Relaxed point defects in CaMnSnO4 (Pnma)

Each is one defect in a periodic cell, named by the atoms that it adds and removes. Nearby atoms may have rearranged, and its site needn't be the most stable one. Unless it was free, the lattice is the bulk crystal's, which may come from another functional.

One O vacancy (Ca16Mn16O63Sn16), relaxed in r2SCAN+U:
111
Lattice="-10.2716 -6.2724 0 10.2716 -6.2724 0 0 6.2724 10.9589" pbc="T T T"
O 6.398 -5.488 0.253
O -3.884 -8.632 0.417
O -3.869 -5.488 0.416
O -3.884 -2.345 0.417
O -0.916 -8.632 0.639
O -0.915 -5.488 0.644
O 9.356 -5.488 0.637
O -0.916 -2.345 0.639
Mn 4.327 -8.651 1.097
Mn -5.913 -5.488 1.095
Mn 4.328 -5.488 1.057
Mn 4.327 -2.326 1.097
Sn 0.467 -10.196 1.392
Sn 0.455 -7.06 1.378
Sn 0.455 -3.916 1.378
Sn 0.467 -0.781 1.392
Ca -2.734 -7.06 1.612
Ca -2.734 -3.917 1.612
Ca 7.561 -3.927 1.583
Ca -2.71 -0.778 1.583
O 1.67 -5.488 1.941
O 1.677 -8.623 1.95
O -8.595 -5.488 1.962
O 1.677 -2.354 1.95
O 4.403 -7.053 2.502
O 4.403 -3.924 2.502
O -5.851 -7.035 2.571
O -5.851 -3.942 2.571
O -0.738 -10.197 2.963
O -0.726 -7.064 2.963
O -0.726 -3.913 2.963
O -0.738 -0.78 2.963
O 6.786 -5.488 3.472
O 6.802 -2.361 3.499
O -3.469 -2.344 3.499
O -3.428 -5.488 3.562
Ca 2.433 -7.061 3.902
Ca 2.433 -3.916 3.902
Ca -7.806 -3.924 3.964
Ca 2.466 -0.781 3.964
Sn 5.595 -3.915 4.098
Sn -4.677 -0.79 4.098
Sn -4.649 -7.048 4.163
Sn -4.649 -3.929 4.163
Mn -0.75 -8.635 4.425
Mn -0.715 -5.488 4.391
Mn -0.75 -2.342 4.425
Mn -0.735 0.784 4.434
O 4.248 -5.488 4.841
O 4.239 -2.375 4.847
O -6.033 -2.329 4.847
O -5.923 -5.488 5.003
O 1.291 -8.622 5.089
O 1.306 -5.488 5.085
O 1.291 -2.355 5.089
O 1.299 0.784 5.103
O -1.239 -7.056 5.845
O -1.239 -3.921 5.845
O -1.264 -0.782 5.865
O -1.264 2.35 5.865
O 6.035 -3.937 6.132
O -4.134 -3.772 6.132
O 6.137 -0.932 6.132
O -4.237 -0.768 6.132
Mn 0.792 -7.056 6.534
Mn 0.792 -3.92 6.534
Mn 0.799 -0.789 6.555
Mn 0.799 2.357 6.555
Ca -2.367 -5.488 6.92
Sn 4.683 -5.488 6.874
Sn -5.603 -2.358 6.874
Sn 4.668 -2.346 6.874
Ca 7.853 -2.357 7.039
Ca -2.418 -2.348 7.039
Ca -2.42 0.784 7.034
Sn 4.729 0.784 7.144
O -6.909 -3.829 7.429
O 3.362 -0.875 7.429
O 3.476 -3.935 7.468
O -6.795 -0.77 7.468
O 0.716 -5.488 7.993
O 0.69 -2.366 7.996
O 0.683 0.784 8.003
O 0.69 3.934 7.996
O -4.434 -2.397 8.498
O 5.838 -2.308 8.498
O -4.396 0.784 8.466
O -1.715 -3.935 8.984
O -1.709 -0.793 9.008
O 8.557 -0.77 8.984
O -1.709 2.361 9.008
Ca 2.703 -5.488 9.402
Ca 2.696 -2.355 9.365
Ca -7.576 -2.35 9.365
Ca 2.625 0.784 9.414
Sn -0.489 -5.488 9.568
Sn -0.496 -2.361 9.577
Sn -0.515 0.784 9.581
Sn -0.496 3.929 9.577
Mn -4.384 -0.77 9.919
Mn -4.384 2.338 9.919
Mn -4.41 -3.853 9.972
Mn 5.861 -0.851 9.972
O 0.872 -3.924 10.322
O -9.399 -0.78 10.322
O 0.87 -0.786 10.318
O 0.87 2.355 10.318
O 3.84 -3.917 10.6
O -6.431 -0.788 10.6
O 3.839 -0.775 10.565
O 3.839 2.343 10.565
